Relaxed crystal structures

SrS3 (Pc), relaxed in r2SCAN:
{"group": "Pc", "cell": {"a": 5.209, "b": 7.022, "c": 7.104, "beta": 129.14}, "sites": [["Sr", "2a", 0, 0.2426, 0], ["S", "2a", 0.0136, 0.221, 0.4682], ["S", "2a", 0.3109, 0.391, 0.776], ["S", "2a", 0.6512, 0.1127, 0.4782]]}
